Relaxed structures from a DFT study of an O vacancy in a stack of amorphous Al2O3 between Pt(111) electrodes

They can include metastable forms and reference structures, such as a clean host or a free molecule. Learned potentials proposed many of the starting structures, and made any amorphous part.

A periodic cell (Al58O86Pt75), relaxed in r2SCAN:
219
Lattice="10.0476 0 0 0.3865 10.0402 0 0.6893 0.0438 27.5804" pbc="T T T"
Pt 5.831 3.07 0.012
Pt 8.691 3.848 0.014
Pt 1.292 4.487 0.042
Pt 10.197 9.209 0.001
Pt 7.893 1.139 0.066
Pt 0.514 1.8 0.085
Pt 3.12 2.492 0.061
Pt 6.644 5.8 0.055
Pt 2.036 7.178 0.075
Pt 4.698 7.854 0.152
Pt 8.186 5.343 2.233
Pt 8.923 8.03 2.224
Pt 6.957 10.022 2.229
Pt 4.712 1.998 2.309
Pt 7.424 2.677 2.284
Pt 5.451 4.658 2.262
Pt 0.814 6.009 2.341
Pt 6.224 7.344 2.311
Pt 9.336 0.642 2.356
Pt 2.002 1.319 2.388
Pt 10.124 3.324 2.365
Pt 2.757 3.981 2.378
Pt 3.507 6.646 2.385
Pt 1.595 8.691 2.36
Pt 4.274 9.36 2.377
Pt 6.253 1.482 4.545
Pt 7.014 4.163 4.525
Pt 7.771 6.849 4.478
Pt 8.525 9.52 4.511
Pt 0.821 0.193 4.622
Pt 3.525 0.858 4.594
Pt 8.959 2.167 4.588
Pt 4.306 3.526 4.561
Pt 9.687 4.864 4.563
Pt 2.318 5.553 4.609
Pt 5.052 6.194 4.568
Pt 10.443 7.562 4.571
Pt 5.837 8.862 4.583
Pt 1.582 2.873 4.71
Pt 3.107 8.222 4.661
Pt 6.619 5.716 6.733
Pt 5.072 0.364 6.83
Pt 7.782 1.025 6.803
Pt 5.873 3.019 6.777
Pt 8.571 3.665 6.811
Pt 3.863 5.051 6.812
Pt 9.297 6.399 6.782
Pt 7.38 8.412 6.778
Pt 10.104 9.107 6.82
Pt 3.161 2.391 6.897
Pt 1.181 4.415 6.925
Pt 1.933 7.079 6.905
Pt 4.677 7.703 6.863
Pt 2.738 9.765 6.921
Pt 0.483 1.732 6.967
Pt 5.445 4.536 8.995
Pt 8.153 5.198 9.041
Pt 8.931 7.962 9.012
Pt 9.267 0.604 9.12
Pt 4.665 1.871 9.123
Pt 6.247 7.166 9.067
Pt 4.323 9.247 9.092
Pt 7.366 2.53 9.231
Pt 0.775 5.903 9.194
Pt 3.53 6.547 9.174
Pt 1.602 8.622 9.191
Pt 7.009 9.926 9.192
Pt 1.962 1.303 9.315
Pt 10.036 3.24 9.291
Pt 2.745 3.939 9.253
Al 6.043 3.459 11.132
O 6.568 7.082 11.137
O 1.404 8.619 11.238
Al 9.209 4.519 11.318
Al 6.552 8.838 11.312
O 2.247 1.14 11.396
Al 3.432 5.212 11.416
O 10.307 5.941 11.403
O 4.944 2.232 11.805
O 5.098 4.806 12.038
O 7.457 4.3 12.112
Al 1.35 7.094 12.118
O 3.081 6.795 12.223
O 5.081 9.38 12.159
Al 3.809 0.934 12.338
Al 1.585 10.053 12.299
O 2.696 3.912 12.443
Al 6.522 6.019 12.532
O 7.732 8.987 12.599
O 9.68 3.535 12.694
Al 4.077 8.096 13.146
O 10.164 9.593 13.136
Al 1.254 3.323 13.316
Al 4.413 3.571 13.324
O 3.048 9.698 13.377
Al 9.083 8.027 13.503
Al 7.967 3.159 13.597
O 8.053 6.42 13.627
O 5.47 7.019 13.553
O 8.296 1.457 13.784
O 0.731 7.288 13.803
Al 7.241 0.099 13.901
O 1.092 1.639 13.929
O 3.786 1.91 14.042
O 6.097 3.034 14.036
O 4.044 4.874 14.52
Al 9.74 0.595 14.621
O 1.352 4.174 14.857
O 3.462 7.678 14.861
Al 2.418 0.866 15.002
O 8.594 8.94 14.97
Al 1.754 8.012 15.125
O 8.55 3.84 15.174
Al 7.955 5.549 15.185
Al 4.939 6.546 15.215
O 6.237 0.441 15.258
Al 5.279 1.98 15.353
O 1.46 9.7 15.452
Al 2.875 4.541 15.817
O 6.35 5.47 15.831
O 5.946 8.031 16.072
O 3.932 0.715 16.183
Al 10.164 4.307 16.181
O 9.316 5.938 16.191
O 9.047 1.079 16.307
Al 7.491 8.983 16.378
O 4.022 3.281 16.532
O 1.803 1.771 16.659
O 6.314 2.822 16.717
O 4.003 5.864 16.734
O 1.459 7.377 16.775
Al 5.036 9.302 16.884
Al 7.972 2.378 16.989
Al 5.413 4.456 16.978
O 1.627 4.624 17.149
Al 9.887 7.027 17.43
Al 10.36 1.487 17.453
O 9.528 3.168 17.542
Al 3.29 2.01 17.582
Al 2.962 6.963 17.642
O 8.686 8.323 17.619
O 3.783 8.531 17.836
O 6.595 9.713 17.842
O 7.662 1.829 18.702
O 5.688 4.948 18.689
O 4.133 0.835 18.757
O 10.013 6 18.802
Al 1.65 4.533 18.898
O 2.857 3.019 19.04
Al 6.071 1.029 19.149
O 2.625 6.054 19.107
O 10.376 1.143 19.176
Al 7.932 8.692 19.258
Al 3.868 9.238 19.532
O 7.401 7 19.634
Al 9.115 2.609 19.714
Al 5.754 6.403 19.829
Al 6.284 3.902 20.027
O 8.023 4.111 19.952
Al 8.783 5.748 19.997
O 2.141 8.687 19.963
O 10.583 3.76 20.092
O 4.523 7.594 20.087
O 5.412 2.415 20.208
O 9.282 9.19 20.307
O 6.915 9.827 20.348
Al 3.606 2.051 20.421
Al 10.882 9.86 20.429
Al 2.742 7.008 20.612
O 3.544 0.275 21.03
O 8.679 1.717 21.244
O 5.813 5.2 21.184
O 9.364 6.195 21.51
Al 7.768 0.147 21.61
O 2.201 5.547 21.562
Al 1.254 4.029 21.686
O 2.657 2.82 21.761
O 1.045 0.1 22.143
O 3.077 7.673 22.264
Al 3.069 9.415 22.294
O 10.032 3.51 22.817
Al 8.876 7.125 22.826
O 8.692 8.937 22.805
Al 8.527 2.457 22.878
Al 6.164 5.309 22.915
O 7.085 1.219 23.101
Al 2.855 6.079 23.175
O 7.106 6.823 23.212
O 7.418 4.026 23.33
Al 3.085 2.918 23.501
O 4.731 2.726 23.627
O 4.6 5.664 23.746
O 2.192 4.468 23.832
Al 1.055 0.578 23.968
O 9.374 1.277 24.048
O 3.263 9.9 23.972
O 9.871 6.696 24.173
Al 5.982 1.85 24.365
Al 10.783 3.613 24.428
Al 9.046 9.707 24.37
O 1.77 2.14 24.456
O 2.568 6.902 24.773
O 10.745 9.195 24.832
Al 6.889 7.463 24.865
Al 7.777 4.287 25.078
O 5.172 7.911 25.117
Al 0.934 7.453 25.242
Al 4.367 9.545 25.31
O 5.38 0.547 25.381
Al 4.179 6.398 25.389
O 7.968 8.739 25.383
O 9.449 3.954 25.472
O 6.808 2.909 25.558
O 7.124 5.848 25.559
Pt 5.786 0.506 27.533
Pt 4.572 5.211 27.499
Pt 10.147 6.587 27.504
Pt 8.182 8.579 27.514
Pt 3.464 9.899 27.553
